Relaxed point defects in HgCa3O6 (C2)

Each is one defect in a periodic cell, named by the atoms that it adds and removes. Nearby atoms may have rearranged, and its site needn't be the most stable one. Unless it was free, the lattice is the bulk crystal's, which may come from another functional.

One Ca vacancy (Ca23Hg8O48, charge -2), loosely relaxed in r2SCAN:
79
Lattice="6.535 -7.2451 -0.0626 6.535 7.2451 -0.0626 -0.7114 0 12.4472" pbc="T T T"
Ca 9.797 -1.827 -0.084
Ca 6.502 0.028 0.029
Ca 3.302 1.772 0.067
O 7.674 -5.448 0.909
O 4.447 -3.642 0.928
O 7.699 -1.814 0.918
O 4.408 -0.098 0.907
O 10.958 -0.007 0.895
O 7.743 1.85 0.875
O 4.462 3.662 0.909
O 7.66 5.428 0.875
O 7.068 -6.252 2.005
O 7.1 -2.622 2.015
O 3.737 -0.831 2.002
O 10.371 -0.82 2
O 7.257 1.013 2.006
O 10.37 2.844 1.989
O 3.675 3.01 1.985
O 7.118 4.644 2.017
Ca 11.491 1.032 3.014
Ca 8.222 -4.429 3.065
Ca 4.969 -2.495 3.065
Ca 1.701 -0.785 3.122
Ca 8.225 -0.8 3.075
Ca 8.236 2.835 3.055
Ca 4.98 4.575 3.093
O 6.033 -4.368 4.131
O 9.387 1.059 4.15
O 6.035 6.506 4.138
O 9.399 -2.591 4.157
O 2.88 -2.545 4.199
O 6.324 -1.09 4.323
O 6.365 3.234 4.312
O 2.292 1.036 4.416
Hg 6.17 -4.361 6.101
Hg 9.467 -2.57 6.126
Hg 9.459 1.068 6.123
Hg 6.157 6.505 6.106
Hg 2.939 -2.532 6.172
Hg 6.272 2.99 6.241
Hg 6.253 -0.838 6.256
Hg 2.762 1.056 6.299
O 6.291 -4.383 8.092
O 9.521 -2.58 8.116
O 9.516 1.045 8.105
O 6.277 6.486 8.097
O 3 -2.568 8.16
O 6.254 -0.754 8.243
O 6.253 2.83 8.224
O 3.036 1.041 8.261
Ca 4.148 -4.426 9.205
Ca 7.403 -2.619 9.242
Ca 10.669 -0.803 9.155
Ca 7.406 4.631 9.201
Ca 4.139 -0.803 9.283
Ca 0.881 1.006 9.28
Ca 7.388 1.004 9.254
Ca 4.134 2.815 9.275
O 5.275 -6.246 10.228
O 8.577 2.807 10.213
O 5.266 -2.666 10.262
O 1.985 -0.829 10.298
O 8.554 -0.821 10.252
O 5.266 0.989 10.314
O 2.001 2.793 10.32
O 5.282 4.636 10.252
O 4.663 -5.449 11.33
O 7.919 -0.01 11.335
O 7.921 3.6 11.29
O 4.65 5.454 11.327
O 7.929 -3.644 11.35
O 4.67 -1.833 11.354
O 1.374 -0.003 11.379
O 4.647 1.828 11.377
Ca 12.35 -0.005 12.306
Ca 9.098 1.807 12.34
Ca 5.831 -3.623 12.382
Ca 2.539 -1.834 12.412
Ca 5.821 3.618 12.378

One Ca vacancy (Ca23Hg8O48, charge -1, atomic moments summing to 0.9 μB), loosely relaxed in r2SCAN:
79
Lattice="6.535 -7.2451 -0.0626 6.535 7.2451 -0.0626 -0.7114 0 12.4472" pbc="T T T"
Ca 6.539 -3.634 -0.064
Ca 9.808 -1.813 -0.086
Ca 6.542 3.609 -0.061
Ca 6.555 0.001 -0.038
Ca 3.282 1.85 0.019
O 7.688 -5.459 0.918
O 7.695 -1.82 0.924
O 10.971 -0.007 0.901
O 7.745 1.808 0.909
O 4.47 3.673 0.915
O 7.761 5.434 0.927
O 4.428 -3.608 0.955
O 4.394 -0.048 1.036
O 7.06 -6.252 2.011
O 7.081 -2.63 2.015
O 3.764 -0.758 2.022
O 10.348 -0.808 2
O 7.121 1.023 1.983
O 10.342 2.838 1.986
O 3.66 3.02 1.964
O 7.106 4.657 2.007
Ca 11.469 1.019 3.026
Ca 8.235 -4.439 3.081
Ca 4.974 -2.57 3.125
Ca 8.181 -0.796 3.086
Ca 8.196 2.828 3.078
Ca 4.943 4.576 3.11
Ca 1.626 -0.781 3.196
O 6.035 -4.391 4.141
O 9.353 1.062 4.134
O 9.361 -2.576 4.154
O 2.853 -2.544 4.175
O 6.017 6.504 4.154
O 6.234 -1.03 4.28
O 6.322 3.222 4.304
O 2.377 1.021 4.376
Hg 6.186 -4.37 6.116
Hg 9.451 -2.565 6.132
Hg 9.444 1.072 6.112
Hg 6.156 6.506 6.128
Hg 2.931 -2.534 6.153
Hg 6.223 -0.829 6.22
Hg 6.259 2.981 6.236
Hg 2.782 1.046 6.284
O 6.303 -4.381 8.107
O 3.008 -2.575 8.141
O 9.541 -2.58 8.119
O 9.546 1.044 8.097
O 6.285 6.48 8.115
O 6.269 -0.747 8.21
O 6.256 2.818 8.217
O 3.046 1.048 8.255
Ca 4.17 -4.429 9.198
Ca 7.412 -2.603 9.214
Ca 4.15 -0.793 9.234
Ca 10.687 -0.808 9.164
Ca 7.408 1.009 9.219
Ca 7.403 4.61 9.167
Ca 0.898 1.009 9.263
Ca 4.147 2.813 9.271
O 5.307 -6.25 10.246
O 8.569 -0.809 10.243
O 8.599 2.811 10.212
O 5.258 -2.633 10.278
O 1.984 -0.853 10.285
O 5.283 0.986 10.316
O 2.001 2.811 10.317
O 5.298 4.625 10.269
O 4.677 -5.452 11.338
O 7.923 -3.617 11.34
O 7.931 -0.005 11.328
O 7.912 3.571 11.293
O 4.658 -1.813 11.372
O 1.464 -0.014 11.406
O 4.653 1.789 11.404
O 4.684 5.447 11.353
Ca 2.533 -1.906 12.309
Ca 9.117 1.793 12.334
Ca -0.691 -0.011 12.435

One Hg vacancy (Ca24Hg7O48, charge -2), loosely relaxed in r2SCAN:
79
Lattice="6.535 -7.2451 -0.0626 6.535 7.2451 -0.0626 -0.7114 0 12.4472" pbc="T T T"
Ca 6.535 -3.604 -0.063
Ca 6.535 0.001 -0.063
Ca 6.535 3.61 -0.063
Ca 6.535 7.239 -0.063
Ca 3.269 -1.81 -0.023
Ca 3.247 1.816 -0.013
O 7.721 -1.766 0.918
O 10.976 0.006 0.913
O 7.697 1.801 0.946
O 7.679 -5.431 0.953
O 4.44 -3.627 0.973
O 4.421 0.01 0.995
O 4.435 3.613 0.987
O 7.701 5.399 0.951
O 7.151 -6.328 2.018
O 7.115 -2.588 2.011
O 10.369 -0.798 2.01
O 7.077 1.009 2.05
O 10.286 2.829 1.968
O 3.835 -0.826 2.085
O 3.805 2.826 2.092
O 7.08 4.61 2.053
Ca 8.237 -0.796 3.072
Ca 4.938 1.007 3.119
Ca 11.564 1.122 3.103
Ca 8.229 2.817 3.082
Ca 4.942 4.653 3.114
Ca 8.101 -4.431 3.172
Ca 5.011 -2.688 3.184
Ca 1.705 -0.819 3.159
O 6.084 -4.381 4.031
O 9.369 -2.556 4.144
O 9.353 1.054 4.136
O 2.814 -2.593 4.214
O 6.115 -0.732 4.178
O 2.835 1.029 4.221
O 6.086 2.867 4.178
O 6.106 6.476 4.175
Hg 9.423 -2.569 6.126
Hg 9.469 1.074 6.119
Hg 2.936 -2.57 6.196
Hg 6.18 -0.761 6.16
Hg 2.893 1.072 6.202
Hg 6.18 2.886 6.16
Hg 6.18 6.545 6.16
O 9.545 -2.592 8.108
O 6.246 -0.73 8.143
O 9.524 1.029 8.101
O 6.274 2.868 8.142
O 6.253 6.476 8.145
O 2.99 -2.555 8.177
O 3.007 1.056 8.186
O 6.277 -4.381 8.29
Ca 4.259 -4.431 9.148
Ca 7.348 -2.686 9.139
Ca 4.123 -0.795 9.25
Ca 10.655 -0.818 9.163
Ca 7.422 1.008 9.203
Ca 0.795 1.122 9.218
Ca 4.132 2.819 9.24
Ca 7.418 4.654 9.209
O 8.524 -0.825 10.236
O 8.556 2.827 10.229
O 5.209 -6.327 10.303
O 5.244 -2.588 10.311
O 1.991 -0.797 10.312
O 5.282 1.01 10.272
O 5.28 4.611 10.269
O 2.074 2.83 10.353
O 7.918 -3.628 11.348
O 7.938 0.011 11.327
O 7.924 3.613 11.335
O 4.68 -5.43 11.368
O 4.638 -1.766 11.403
O 1.384 0.006 11.409
O 4.662 1.8 11.376
O 4.658 5.399 11.371
Ca 9.091 -1.809 12.345
Ca 9.113 1.816 12.335

One Hg vacancy (Ca24Hg7O48, charge -4), loosely relaxed in r2SCAN:
79
Lattice="6.535 -7.2451 -0.0626 6.535 7.2451 -0.0626 -0.7114 0 12.4472" pbc="T T T"
Ca 6.558 -3.608 -0.064
Ca 3.282 -1.804 -0.019
Ca 3.275 1.826 -0.031
O 7.693 -5.429 0.95
O 7.735 -1.786 0.912
O 10.985 0.02 0.919
O 7.7 1.806 0.935
O 7.728 5.442 0.909
O 4.467 -3.626 0.973
O 4.442 0.031 0.996
O 4.451 3.612 0.991
O 7.137 -6.318 2.008
O 7.115 -2.596 2.006
O 10.395 -0.812 2.008
O 7.131 0.946 2.014
O 10.294 2.845 1.971
O 7.109 4.635 2.006
O 3.867 -0.818 2.082
O 3.76 2.835 2.066
Ca 8.253 -0.806 3.084
Ca 11.565 1.113 3.11
Ca 8.194 2.812 3.112
Ca 8.118 -4.439 3.193
Ca 5.017 -2.669 3.189
Ca 1.716 -0.819 3.152
Ca 4.991 1.089 3.168
Ca 4.985 4.599 3.163
O 6.082 -4.376 4.032
O 6.19 2.895 4.015
O 9.343 -2.541 4.126
O 9.381 1.04 4.141
O 2.84 -2.583 4.206
O 6.13 -0.732 4.177
O 2.781 0.981 4.193
O 6.119 6.489 4.172
Hg 9.432 -2.581 6.133
Hg 9.47 1.068 6.124
Hg 5.202 2.784 6.149
Hg 2.934 -2.574 6.189
Hg 6.186 -0.704 6.169
Hg 2.874 1.048 6.208
Hg 6.19 6.52 6.162
O 9.497 -2.52 8.138
O 9.558 1.033 8.109
O 3.022 -2.573 8.171
O 6.245 -0.722 8.157
O 2.94 0.964 8.225
O 6.245 6.483 8.153
O 6.284 -4.376 8.3
O 6.392 2.872 8.262
Ca 7.369 -2.671 9.134
Ca 4.224 2.804 9.11
Ca 4.267 -4.429 9.154
Ca 4.109 -0.807 9.243
Ca 10.653 -0.822 9.168
Ca 0.817 1.111 9.218
Ca 7.409 1.088 9.18
Ca 7.414 4.599 9.169
O 5.22 -6.325 10.308
O 5.266 -2.591 10.318
O 1.98 -0.834 10.342
O 8.522 -0.809 10.254
O 5.256 0.959 10.281
O 2.108 2.838 10.338
O 8.66 2.852 10.285
O 5.269 4.618 10.291
O 7.939 -3.627 11.338
O 7.945 0.032 11.346
O 4.709 -5.427 11.381
O 4.649 -1.782 11.414
O 1.403 0.03 11.411
O 4.684 1.807 11.367
O 7.935 3.605 11.355
O 4.654 5.425 11.389
Ca 9.105 -1.805 12.349
Ca 9.123 1.82 12.348
Ca -0.698 -0.006 12.445
Ca 5.834 0.003 12.379
Ca 5.833 3.62 12.378

One Hg vacancy (Ca24Hg7O48, charge -1, atomic moments summing to 0.8 μB), loosely relaxed in r2SCAN:
79
Lattice="6.535 -7.2451 -0.0626 6.535 7.2451 -0.0626 -0.7114 0 12.4472" pbc="T T T"
Ca 6.535 -3.612 -0.063
Ca 6.535 3.619 -0.063
Ca 3.271 -1.815 -0.024
Ca 0.001 0 -0.001
Ca 3.257 1.816 -0.026
O 7.704 -1.795 0.937
O 10.973 -0.001 0.913
O 7.698 1.806 0.95
O 7.689 -5.428 0.961
O 4.443 -3.627 0.984
O 4.427 0.005 0.987
O 4.437 3.618 0.981
O 7.698 5.424 0.953
O 7.121 -6.269 2.036
O 7.114 -2.611 2.036
O 10.363 -0.803 2.007
O 7.087 1.004 2.047
O 10.328 2.822 1.994
O 7.088 4.62 2.049
O 3.835 -0.819 2.081
O 3.82 2.821 2.083
Ca 8.186 -4.42 3.144
Ca 8.239 -0.794 3.075
Ca 4.954 1.01 3.111
Ca 11.515 1.054 3.088
Ca 8.23 2.824 3.078
Ca 4.954 4.648 3.106
Ca 4.991 -2.651 3.155
Ca 1.703 -0.808 3.15
O 6.108 -4.41 4.086
O 9.353 1.055 4.148
O 2.824 -2.583 4.213
O 9.379 -2.555 4.151
O 6.115 -0.744 4.179
O 2.845 1.034 4.216
O 6.095 2.865 4.181
O 6.107 6.478 4.179
Hg 9.432 -2.563 6.131
Hg 9.461 1.077 6.127
Hg 2.928 -2.564 6.19
Hg 6.18 -0.771 6.161
Hg 2.902 1.077 6.195
Hg 6.18 2.881 6.161
Hg 6.178 6.54 6.161
O 9.537 -2.582 8.108
O 6.246 -0.741 8.143
O 9.514 1.034 8.105
O 6.265 2.867 8.14
O 6.253 6.476 8.143
O 6.254 -4.409 8.237
O 2.98 -2.553 8.171
O 3.008 1.056 8.173
Ca 4.173 -4.419 9.177
Ca 7.37 -2.649 9.166
Ca 4.122 -0.792 9.247
Ca 10.657 -0.807 9.17
Ca 7.406 1.011 9.212
Ca 0.845 1.053 9.233
Ca 4.129 2.824 9.244
Ca 7.406 4.648 9.217
O 8.526 -0.818 10.241
O 8.539 2.822 10.238
O 5.238 -6.27 10.286
O 5.246 -2.609 10.286
O 1.997 -0.803 10.314
O 5.273 1.006 10.274
O 2.032 2.823 10.328
O 5.272 4.621 10.272
O 7.916 -3.627 11.338
O 7.933 0.006 11.335
O 7.921 3.618 11.341
O 4.67 -5.428 11.361
O 4.655 -1.795 11.384
O 1.387 -0.002 11.409
O 4.661 1.807 11.372
O 4.661 5.424 11.368
Ca 9.088 -1.814 12.345
Ca 9.102 1.817 12.347
Ca 5.824 0 12.383

One O vacancy (Ca24Hg8O47, charge -2), loosely relaxed in r2SCAN:
79
Lattice="6.535 -7.2451 -0.0626 6.535 7.2451 -0.0626 -0.7114 0 12.4472" pbc="T T T"
Ca 9.794 1.781 -0.091
Ca 6.502 3.602 -0.06
Ca 6.499 0.005 -0.047
O 7.723 -5.438 0.95
O 10.968 -0.03 0.927
O 4.433 -3.655 0.97
O 7.674 -1.776 0.969
O 4.392 -0.027 0.981
O 7.681 1.783 1.029
O 4.398 3.649 1.002
O 7.664 5.369 1.009
O 7.031 -6.244 1.994
O 7.112 -2.645 2.044
O 3.82 -0.919 2.032
O 10.313 -0.799 2.021
O 10.384 2.776 2.007
O 3.924 2.802 2.139
O 7.029 4.555 2.093
O 6.986 1.112 2.177
Ca 8.256 -4.492 3.13
Ca 4.998 -2.644 3.119
Ca 8.178 -0.774 3.096
Ca 11.508 1.001 3.061
Ca 8.326 2.859 3.103
Ca 4.906 4.701 3.112
Ca 1.679 -0.785 3.187
Ca 4.762 0.868 3.172
O 9.348 -2.538 4.128
O 2.704 0.973 4.095
O 9.389 1.046 4.134
O 6.094 -4.417 4.184
O 2.908 -2.564 4.157
O 6.089 -0.795 4.17
O 6.048 6.471 4.165
Hg 6.495 3.043 5.879
Hg 9.446 -2.565 6.127
Hg 9.419 1.099 6.133
Hg 3.882 1.61 6.134
Hg 6.201 -4.383 6.164
Hg 2.862 -2.58 6.164
Hg 6.12 -0.705 6.17
Hg 6.169 6.466 6.155
O 6.249 -4.363 8.141
O 9.498 -2.531 8.118
O 9.528 1.062 8.116
O 6.225 6.479 8.136
O 2.987 -2.605 8.161
O 6.245 -0.752 8.155
O 2.936 1.015 8.219
O 6.294 2.862 8.196
Ca 4.162 2.764 9.124
Ca 4.133 -4.408 9.237
Ca 7.385 -2.588 9.199
Ca 4.052 -0.752 9.179
Ca 10.658 -0.799 9.178
Ca 0.921 1.001 9.199
Ca 7.345 1.081 9.178
Ca 7.361 4.577 9.159
O 5.271 -6.241 10.27
O 5.255 -2.612 10.285
O 1.937 -0.876 10.325
O 8.516 -0.78 10.253
O 5.248 0.951 10.325
O 1.988 2.831 10.318
O 8.582 2.813 10.288
O 5.228 4.618 10.299
O 4.661 -5.456 11.387
O 7.911 -3.599 11.35
O 4.638 -1.83 11.393
O 1.397 -0.011 11.413
O 7.9 0 11.364
O 4.648 1.8 11.39
O 7.888 3.566 11.37
O 4.639 5.444 11.397
Ca 9.062 -1.801 12.34
Ca 5.825 -3.627 12.38
Ca 2.526 -1.852 12.393
Ca -0.699 -0.01 12.432
Ca 2.552 1.822 12.401

One O vacancy (Ca24Hg8O47, charge -4), loosely relaxed in r2SCAN:
79
Lattice="6.535 -7.2451 -0.0626 6.535 7.2451 -0.0626 -0.7114 0 12.4472" pbc="T T T"
Ca 6.518 -3.638 -0.051
Ca 6.525 -0.024 -0.063
Ca 9.775 1.797 -0.072
Ca 9.793 -1.878 -0.027
Ca 3.228 -1.839 -0.021
Ca 6.366 3.573 0.057
O 10.962 -0.003 0.912
O 7.674 1.821 0.948
O 7.667 5.402 0.938
O 7.744 -5.416 0.963
O 4.398 -3.635 0.979
O 7.674 -1.843 0.968
O 4.423 0.002 0.95
O 4.39 3.164 1.415
O 7.076 -6.263 1.997
O 6.952 -2.613 2.027
O 3.809 -0.801 2.048
O 10.361 -0.838 1.995
O 7.117 0.964 2.034
O 10.374 2.766 2.01
O 6.968 4.665 2.027
Ca 4.952 1.138 2.982
Ca 8.165 -4.396 3.094
Ca 8.225 -0.857 3.134
Ca 11.493 0.999 3.075
Ca 8.224 2.885 3.118
Ca 4.832 -2.587 3.237
Ca 1.694 -0.822 3.172
Ca 4.872 4.626 3.178
O 9.281 -2.696 3.938
O 6.105 -4.433 4.148
O 2.69 -2.569 4.091
O 6.098 -0.615 4.11
O 2.864 1.104 4.148
O 9.362 1.077 4.133
O 6.056 2.86 4.177
O 6.176 6.577 4.164
Hg 10.12 -1.945 6.077
Hg 6.192 -0.693 6.126
Hg 2.902 1.077 6.146
Hg 9.426 1.074 6.141
Hg 6.176 -4.39 6.17
Hg 3.845 -2.53 6.224
Hg 6.132 2.896 6.168
Hg 6.249 6.536 6.185
O 6.284 -0.749 8.148
O 2.967 1.017 8.137
O 6.252 -4.46 8.183
O 9.478 1.07 8.151
O 6.215 2.831 8.154
O 6.287 6.464 8.207
O 9.455 -2.663 8.288
O 2.878 -2.596 8.373
Ca 10.612 -0.888 9.12
Ca 4.061 -4.381 9.232
Ca 7.423 -2.647 9.162
Ca 4.095 -0.872 9.188
Ca 7.374 0.976 9.215
Ca 4.059 2.842 9.215
Ca 7.39 4.602 9.224
Ca 0.836 0.969 9.26
O 5.213 -6.29 10.295
O 5.311 -2.631 10.311
O 8.512 -0.843 10.306
O 5.232 0.957 10.264
O 8.455 2.734 10.318
O 1.99 -0.819 10.356
O 1.927 2.72 10.356
O 5.256 4.594 10.353
O 4.647 -5.44 11.387
O 7.953 -3.64 11.378
O 4.631 -1.842 11.382
O 1.35 -0.013 11.441
O 7.908 -0.038 11.41
O 4.639 1.764 11.366
O 7.862 3.591 11.394
O 4.594 5.399 11.421
Ca 2.567 1.801 12.41
Ca 5.803 7.217 12.38

One O vacancy (Ca24Hg8O47, charge -1, atomic moments summing to 0.7 μB), loosely relaxed in r2SCAN:
79
Lattice="6.535 -7.2451 -0.0626 6.535 7.2451 -0.0626 -0.7114 0 12.4472" pbc="T T T"
Ca 6.519 0.007 -0.055
Ca 6.512 3.608 -0.058
O 10.981 -0.016 0.928
O 7.73 -5.432 0.954
O 4.437 -3.641 0.969
O 7.685 -1.775 0.968
O 4.407 -0.024 0.983
O 7.694 1.79 1.013
O 4.404 3.649 1.003
O 7.674 5.375 1.012
O 7.079 -6.246 2.018
O 7.113 -2.631 2.047
O 3.817 -0.889 2.048
O 10.325 -0.786 2.02
O 10.391 2.79 2.006
O 3.928 2.805 2.139
O 7.047 4.563 2.103
O 7.01 1.109 2.158
Ca 8.257 -4.448 3.102
Ca 4.996 -2.633 3.115
Ca 8.194 -0.768 3.097
Ca 4.834 0.895 3.135
Ca 11.52 1.013 3.059
Ca 8.33 2.849 3.078
Ca 4.916 4.709 3.106
Ca 1.684 -0.798 3.175
O 9.359 -2.542 4.133
O 2.756 1.002 4.126
O 9.389 1.064 4.143
O 6.112 -4.399 4.182
O 2.877 -2.575 4.188
O 6.09 -0.778 4.175
O 6.075 6.479 4.169
Hg 6.191 2.924 5.838
Hg 9.452 -2.56 6.127
Hg 9.432 1.091 6.134
Hg 6.205 -4.379 6.165
Hg 2.892 -2.561 6.183
Hg 6.138 -0.707 6.172
Hg 3.49 1.355 6.176
Hg 6.173 6.475 6.159
O 6.259 -4.372 8.143
O 9.517 -2.552 8.112
O 9.527 1.063 8.111
O 6.267 2.857 8.133
O 6.234 6.485 8.137
O 2.985 -2.597 8.164
O 6.246 -0.757 8.151
O 2.949 1.021 8.245
Ca 4.136 -4.416 9.238
Ca 7.399 -2.59 9.2
Ca 4.088 -0.782 9.217
Ca 10.656 -0.797 9.179
Ca 0.89 1.004 9.24
Ca 7.349 1.079 9.167
Ca 4.177 2.788 9.165
Ca 7.352 4.575 9.154
O 8.518 -0.78 10.245
O 5.272 -6.243 10.274
O 5.262 -2.616 10.282
O 1.951 -0.862 10.316
O 5.257 0.964 10.318
O 1.996 2.828 10.316
O 8.571 2.818 10.27
O 5.24 4.625 10.298
O 7.921 -3.605 11.348
O 4.671 -5.448 11.386
O 4.646 -1.824 11.384
O 1.401 -0.013 11.413
O 7.911 0.005 11.356
O 4.657 1.803 11.391
O 7.896 3.574 11.361
O 4.65 5.445 11.398
Ca 9.073 -1.794 12.338
Ca 9.092 1.788 12.345
Ca 5.832 -3.62 12.38
Ca 2.532 -1.846 12.394
Ca -0.694 -0.007 12.438
Ca 2.561 1.824 12.4

One O vacancy (Ca24Hg8O47, charge -3, atomic moments summing to 0.7 μB), relaxed in r2SCAN:
79
Lattice="6.535 -7.2451 -0.0626 6.535 7.2451 -0.0626 -0.7114 0 12.4472" pbc="T T T"
Ca 6.506 3.604 -0.05
Ca 6.507 0.009 -0.047
O 7.739 -5.442 0.941
O 4.454 -3.632 0.937
O 10.969 -0.025 0.918
O 7.675 -1.763 0.965
O 4.392 -0.038 0.978
O 7.694 1.779 1.027
O 4.404 3.635 1.007
O 7.66 5.378 1.012
O 7.033 -6.228 1.993
O 7.138 -2.656 2.036
O 3.808 -0.922 2.033
O 10.351 -0.85 1.996
O 10.403 2.796 1.974
O 3.937 2.785 2.146
O 7.056 4.543 2.105
O 6.958 1.117 2.155
Ca 8.263 -4.49 3.135
Ca 5.01 -2.645 3.116
Ca 8.215 -0.738 3.117
Ca 11.481 0.997 3.084
Ca 8.37 2.813 3.118
Ca 4.924 4.688 3.133
Ca 1.675 -0.783 3.196
Ca 4.77 0.85 3.173
O 9.441 1.034 4.025
O 9.36 -2.552 4.126
O 6.09 -0.825 4.142
O 2.713 0.979 4.099
O 6.108 -4.41 4.181
O 2.91 -2.562 4.161
O 6.06 6.473 4.154
Hg 6.378 3.065 5.905
Hg 9.469 -2.56 6.123
Hg 8.712 1.271 6.137
Hg 6.195 -4.389 6.165
Hg 2.88 -2.586 6.168
Hg 6.166 -0.664 6.165
Hg 3.902 1.524 6.152
Hg 6.173 6.425 6.154
O 6.273 -4.371 8.147
O 9.512 -2.543 8.117
O 6.24 6.483 8.147
O 2.988 -2.593 8.165
O 6.241 -0.781 8.18
O 2.953 1.029 8.224
O 9.579 1.053 8.163
O 6.28 2.885 8.233
Ca 7.395 1.081 9.136
Ca 4.177 2.774 9.139
Ca 4.129 -4.444 9.201
Ca 7.397 -2.592 9.188
Ca 4.077 -0.754 9.183
Ca 10.646 -0.761 9.151
Ca 0.935 0.995 9.195
Ca 7.359 4.585 9.158
O 5.315 -6.238 10.288
O 5.256 -2.63 10.285
O 1.951 -0.876 10.327
O 8.511 -0.806 10.27
O 5.27 0.964 10.329
O 2.003 2.823 10.32
O 8.586 2.834 10.302
O 5.229 4.622 10.304
O 4.666 -5.457 11.387
O 7.922 -3.61 11.353
O 4.649 -1.817 11.381
O 1.405 -0.012 11.418
O 7.903 0.004 11.366
O 4.651 1.799 11.4
O 7.879 3.576 11.383
O 4.644 5.448 11.406
Ca 9.07 -1.804 12.34
Ca 5.836 -3.624 12.374
Ca 2.533 -1.855 12.39
Ca -0.7 -0.009 12.437
Ca 2.561 1.816 12.406
Ca 9.09 1.786 12.352

One interstitial Ca atom (Ca25Hg8O48, charge +2), relaxed in r2SCAN:
81
Lattice="6.535 -7.2451 -0.0626 6.535 7.2451 -0.0626 -0.7114 0 12.4472" pbc="T T T"
Ca 3.293 1.836 -0.019
O 7.796 5.516 0.758
O 4.428 -3.659 0.948
O 10.826 0.024 0.927
O 7.727 1.745 0.935
O 7.652 -5.578 1.004
O 7.635 -1.838 0.954
O 4.419 0.024 0.962
O 4.58 3.788 1.237
Ca 5.792 5.821 1.738
O 7.578 4.547 1.862
O 6.974 -6.47 2.012
O 7.071 -2.695 2.028
O 3.881 -0.854 2.029
O 10.214 -0.774 2.046
O 7.067 0.994 2.032
O 10.337 2.8 1.979
O 3.781 2.85 2.097
Ca 8.071 -4.522 3.073
Ca 4.944 -2.655 3.092
Ca 8.091 -0.837 3.104
Ca 4.979 0.96 3.083
Ca 11.349 1.08 3.114
Ca 8.235 2.758 3.097
Ca 1.906 -0.813 3.178
Ca 4.546 4.283 3.67
O 5.994 6.236 3.991
O 6.015 -4.467 4.155
O 2.837 -2.631 4.222
O 6.007 -0.809 4.179
O 9.287 0.976 4.166
O 2.848 1.077 4.166
O 6.087 2.758 4.246
O 8.999 -2.676 4.302
Hg 6.145 6.386 6.008
Hg 6.165 -4.369 6.128
Hg 9.396 1.049 6.144
Hg 2.932 -2.553 6.195
Hg 6.154 -0.757 6.155
Hg 2.969 1.114 6.153
Hg 6.191 2.814 6.235
Hg 9.235 -2.584 6.274
O 6.262 6.5 7.983
O 6.315 -4.321 8.093
O 6.298 -0.73 8.13
O 3.072 1.135 8.126
O 9.52 1.086 8.113
O 3.01 -2.516 8.167
O 9.547 -2.538 8.21
O 6.255 2.895 8.205
Ca 10.657 -0.738 9.137
Ca 0.933 1.061 9.124
Ca 4.147 -4.361 9.159
Ca 7.395 -2.58 9.229
Ca 4.177 -0.753 9.2
Ca 7.407 1.031 9.207
Ca 7.424 4.667 9.162
Ca 4.143 2.883 9.283
O 5.314 -6.186 10.119
O 5.292 -2.618 10.242
O 2.026 -0.782 10.181
O 8.559 -0.806 10.242
O 8.577 2.825 10.186
O 5.26 1.054 10.304
O 1.993 2.836 10.321
O 5.287 4.789 10.403
O 4.678 -5.456 11.261
O 4.696 -1.804 11.326
O 7.91 0.004 11.312
O 1.539 0.069 11.287
O 7.962 3.644 11.262
O 7.924 -3.658 11.393
O 4.646 1.846 11.401
O 4.657 5.487 11.574
Ca -0.531 0.116 12.097
Ca 2.637 -1.804 12.318
Ca 8.974 -1.81 12.328
Ca 9.083 1.829 12.288
Ca 5.937 3.525 12.306
Ca 5.796 -3.637 12.356
Ca 5.816 -0.012 12.369

One interstitial Ca atom (Ca25Hg8O48, charge +1, atomic moments summing to 0.8 μB), relaxed in r2SCAN:
81
Lattice="6.535 -7.2451 -0.0626 6.535 7.2451 -0.0626 -0.7114 0 12.4472" pbc="T T T"
Ca 3.295 1.849 -0.003
O 7.776 5.503 0.709
O 10.887 0.055 0.86
O 7.73 1.732 0.929
O 7.676 -5.511 0.978
O 4.422 -3.647 0.958
O 7.645 -1.836 0.952
O 4.415 0.015 0.983
O 4.575 3.773 1.224
Ca 5.767 5.764 1.673
O 7.608 4.536 1.824
O 10.2 -0.72 1.949
O 7.02 -6.43 1.979
O 7.057 -2.675 2.028
O 3.831 -0.844 2.048
O 7.064 0.987 2.027
O 10.365 2.776 1.985
O 3.805 2.856 2.128
Ca 8.092 -4.502 3.075
Ca 4.931 -2.655 3.095
Ca 8.12 -0.837 3.096
Ca 4.97 0.953 3.096
Ca 11.409 1.032 3.126
Ca 8.249 2.751 3.089
Ca 1.825 -0.817 3.236
Ca 4.615 4.303 3.736
O 6.033 6.24 3.821
O 6.031 -4.456 4.153
O 2.834 -2.643 4.227
O 6.023 -0.816 4.17
O 9.312 0.969 4.15
O 2.843 1.08 4.179
O 6.12 2.707 4.247
O 9.019 -2.669 4.281
Hg 6.177 -4.371 6.127
Hg 6.164 -0.756 6.147
Hg 9.427 1.03 6.131
Hg 5.737 6.106 6.119
Hg 2.917 -2.554 6.2
Hg 2.956 1.117 6.164
Hg 6.209 2.824 6.241
Hg 9.273 -2.561 6.262
O 6.305 -4.313 8.096
O 6.294 -0.723 8.125
O 3.074 1.129 8.136
O 9.526 1.089 8.106
O 6.294 6.538 8.145
O 3.012 -2.511 8.172
O 9.527 -2.542 8.223
O 6.263 2.898 8.219
Ca 10.693 -0.746 9.135
Ca 0.924 1.054 9.13
Ca 4.143 -4.357 9.159
Ca 7.4 -2.579 9.218
Ca 4.177 -0.752 9.2
Ca 7.415 1.042 9.195
Ca 7.409 4.707 9.167
Ca 4.138 2.878 9.275
O 5.298 -6.159 10.147
O 5.298 -2.605 10.242
O 2.064 -0.766 10.22
O 8.552 -0.789 10.234
O 8.579 2.825 10.186
O 5.268 1.049 10.303
O 1.993 2.837 10.329
O 5.26 4.721 10.402
O 4.672 -5.41 11.282
O 4.692 -1.804 11.332
O 7.901 0.016 11.31
O 1.526 0.08 11.306
O 7.968 3.652 11.257
O 7.931 -3.639 11.392
O 4.636 1.822 11.404
O 4.661 5.494 11.539
Ca -0.544 0.155 12.128
Ca 2.629 -1.794 12.333
Ca 8.978 -1.79 12.303
Ca 9.087 1.841 12.288
Ca 5.942 3.505 12.291
Ca 5.8 -3.624 12.361
Ca 5.812 -0.017 12.372
